Relaxed structures from a DFT study of interstitial Cu at the coherent twin boundary on (111) in ZnTe (F-43m)

They can include metastable forms and reference structures, such as a clean host or a free molecule. Learned potentials proposed many of the starting structures, and made any amorphous part.

A guest at one site (CuTe120Zn120, charge +1), relaxed in r2SCAN:
241
Lattice="12.9704 -7.4884 0 0 14.9769 0 0 0 35.3345" pbc="T T T"
Te 6.485 -3.74 2.624
Te 10.804 -3.735 2.618
Te 0 0.005 2.625
Te 4.324 0.005 2.625
Te 8.647 0.005 2.623
Te 10.81 3.748 2.624
Te 2.162 3.751 2.622
Te 6.491 3.754 2.618
Te 0 7.495 2.624
Te 4.324 7.495 2.624
Te 8.648 7.494 2.623
Te 2.162 11.24 2.627
Zn 8.647 -4.988 3.495
Zn 12.965 -4.983 3.478
Zn 2.162 -1.241 3.498
Zn 6.487 -1.244 3.494
Zn 10.809 -1.24 3.496
Zn 4.33 2.506 3.478
Zn 8.648 2.501 3.495
Zn 2.162 6.248 3.494
Zn 6.485 6.248 3.496
Zn 10.808 6.244 3.494
Zn 0.001 9.991 3.498
Zn 4.323 9.991 3.498
Te 12.947 -4.969 6.14
Te 4.348 2.519 6.14
Te 8.647 -4.986 6.151
Te 2.162 -1.242 6.164
Te 6.487 -1.247 6.15
Te 10.806 -1.237 6.152
Te 8.647 2.502 6.151
Te 2.162 6.25 6.151
Te 10.808 6.241 6.15
Te 6.488 6.252 6.152
Te 0.003 9.992 6.154
Te 4.321 9.991 6.153
Zn 2.162 1.29 6.887
Zn 4.332 -2.494 7.038
Zn 8.65 -2.492 7.033
Zn 6.494 1.243 7.028
Zn 10.81 1.259 7.033
Zn -0.001 5.014 7.028
Zn 4.325 5.014 7.028
Zn 8.645 4.996 7.033
Zn 12.963 4.995 7.038
Zn 2.162 8.744 7.039
Zn 6.485 8.747 7.033
Zn 10.8 8.731 7.028
Te 8.646 -2.499 9.697
Te 12.967 -2.492 9.698
Te 2.162 1.192 9.653
Te 6.499 1.227 9.697
Te 10.807 1.248 9.696
Te 4.327 4.997 9.698
Te 8.648 4.99 9.697
Te 12.965 4.975 9.702
Te 2.162 8.728 9.703
Te 6.487 8.737 9.696
Te 10.795 8.716 9.697
Te 4.329 12.464 9.702
Zn 8.642 -4.988 10.586
Zn 12.907 -4.985 10.551
Zn 6.482 -1.269 10.6
Zn 10.796 -1.244 10.577
Zn 4.387 2.503 10.551
Zn 8.652 2.5 10.586
Zn 2.162 6.239 10.593
Zn 6.497 6.245 10.577
Zn 10.811 6.22 10.6
Zn -0.001 9.969 10.594
Zn 4.324 9.969 10.594
Zn 2.162 13.665 10.604
Cu 2.162 2.407 11.941
Te 8.648 -4.993 13.233
Te 6.492 -1.263 13.242
Te 10.807 -1.204 13.225
Te 8.646 2.495 13.233
Te 2.162 6.244 13.241
Te 10.802 6.226 13.242
Te 6.487 6.284 13.225
Te 0.002 9.984 13.239
Te 4.322 9.984 13.239
Te 2.162 13.718 13.243
Te 12.913 -5.013 13.279
Te 4.381 2.476 13.279
Zn 8.632 0.007 14.143
Zn 10.813 3.732 14.139
Zn 0.006 7.501 14.145
Zn 4.318 7.501 14.145
Zn 8.662 7.495 14.143
Zn 2.162 11.217 14.142
Zn 6.482 11.221 14.139
Zn 10.705 -3.64 14.162
Zn 4.331 -0.057 14.156
Zn 2.162 3.784 14.188
Zn 6.59 3.848 14.162
Zn 12.963 7.431 14.155
Te 10.811 -3.749 16.781
Te 4.326 -0.013 16.785
Te 8.65 -0.006 16.777
Te 2.162 3.73 16.794
Te 6.483 3.739 16.781
Te 10.807 3.737 16.776
Te 0.002 7.487 16.778
Te 4.322 7.487 16.778
Te 8.644 7.482 16.777
Te 12.968 7.475 16.785
Te 2.162 11.227 16.778
Te 6.487 11.225 16.776
Zn 8.642 -2.501 17.672
Zn 12.969 -2.49 17.67
Zn 2.162 1.224 17.674
Zn 6.491 1.235 17.668
Zn 10.809 1.245 17.671
Zn 4.325 4.999 17.67
Zn 8.652 4.988 17.672
Zn 12.969 4.977 17.674
Zn 2.162 8.735 17.673
Zn 6.485 8.733 17.671
Zn 10.803 8.723 17.668
Zn 4.325 12.465 17.674
Te 8.647 -2.499 20.307
Te 2.162 1.243 20.308
Te 6.486 1.246 20.304
Te 10.809 1.244 20.307
Te 0.001 4.989 20.306
Te 4.323 4.989 20.306
Te 8.647 4.989 20.307
Te 2.162 8.734 20.308
Te 6.485 8.733 20.307
Te 10.808 8.735 20.304
Te 0 12.476 20.309
Te 4.324 12.476 20.309
Zn 6.485 -1.25 21.193
Zn 10.809 -1.251 21.194
Zn 0 2.493 21.193
Zn 4.324 2.493 21.193
Zn 8.648 2.493 21.194
Zn 2.162 6.239 21.194
Zn 6.485 6.238 21.194
Zn 10.809 6.238 21.193
Zn 0 9.98 21.196
Zn 4.324 9.98 21.196
Zn 8.646 9.981 21.194
Zn 2.162 13.723 21.195
Te 8.647 -4.994 23.832
Te 6.486 -1.249 23.832
Te 10.809 -1.25 23.832
Te 0 2.495 23.831
Te 4.324 2.495 23.831
Te 8.647 2.495 23.832
Te 2.162 6.239 23.832
Te 6.485 6.239 23.832
Te 10.808 6.24 23.832
Te 0 9.983 23.834
Te 4.324 9.983 23.834
Te 2.162 13.727 23.833
Zn 6.486 -3.745 24.721
Zn 10.809 -3.746 24.722
Zn 0 -0.001 24.721
Zn 4.324 -0.001 24.721
Zn 8.647 -0.001 24.721
Zn 2.162 3.743 24.721
Zn 6.485 3.743 24.721
Zn 10.809 3.743 24.722
Zn 0 7.487 24.722
Zn 4.324 7.487 24.722
Zn 8.647 7.487 24.721
Zn 2.162 11.231 24.723
Te 6.486 -3.743 27.374
Te 10.809 -3.744 27.374
Te 0 0.001 27.373
Te 4.324 0.001 27.373
Te 8.647 0.001 27.373
Te 2.162 3.745 27.373
Te 6.485 3.745 27.374
Te 10.809 3.745 27.374
Te 0 7.489 27.374
Te 4.324 7.489 27.374
Te 8.647 7.489 27.373
Te 2.162 11.233 27.375
Zn 8.647 -4.992 28.258
Zn 2.162 -1.247 28.258
Zn 6.485 -1.247 28.258
Zn 10.809 -1.247 28.258
Zn 0.001 2.497 28.258
Zn 4.324 2.497 28.258
Zn 8.647 2.497 28.258
Zn 2.162 6.241 28.259
Zn 6.486 6.241 28.258
Zn 10.809 6.241 28.258
Zn 0 9.986 28.259
Zn 4.324 9.986 28.259
Te 8.647 -4.99 30.903
Te 2.162 -1.246 30.903
Te 6.485 -1.245 30.902
Te 10.809 -1.246 30.903
Te 0 2.499 30.903
Te 4.324 2.499 30.903
Te 8.647 2.498 30.903
Te 2.162 6.244 30.903
Te 6.486 6.243 30.903
Te 10.81 6.243 30.902
Te 0 9.987 30.903
Te 4.324 9.987 30.903
Zn 10.809 -6.238 31.78
Zn 4.324 -2.493 31.78
Zn 8.647 -2.493 31.778
Zn 2.162 1.251 31.78
Zn 6.485 1.251 31.78
Zn 10.809 1.251 31.78
Zn 0 4.995 31.779
Zn 4.324 4.995 31.779
Zn 8.648 4.995 31.778
Zn 2.162 8.74 31.781
Zn 6.486 8.739 31.78
Zn 0.001 12.483 31.78
Te 10.809 -6.236 34.43
Te 4.324 -2.492 34.431
Te 8.645 -2.491 34.428
Te 2.162 1.252 34.43
Te 6.485 1.252 34.43
Te 10.809 1.252 34.43
Te 0 4.997 34.429
Te 4.324 4.997 34.429
Te 8.649 4.997 34.428
Te 2.162 8.742 34.432
Te 6.486 8.74 34.43
Te 0 12.485 34.431
Zn 6.485 -3.741 35.304
Zn 10.808 -3.739 35.299
Zn 0.001 0.004 35.304
Zn 4.323 0.004 35.304
Zn 8.647 0.004 35.304
Zn 2.162 3.749 35.301
Zn 6.487 3.75 35.299
Zn 10.809 3.748 35.304
Zn 0 7.493 35.304
Zn 4.324 7.493 35.304
Zn 8.648 7.493 35.304
Zn 2.162 11.239 35.306
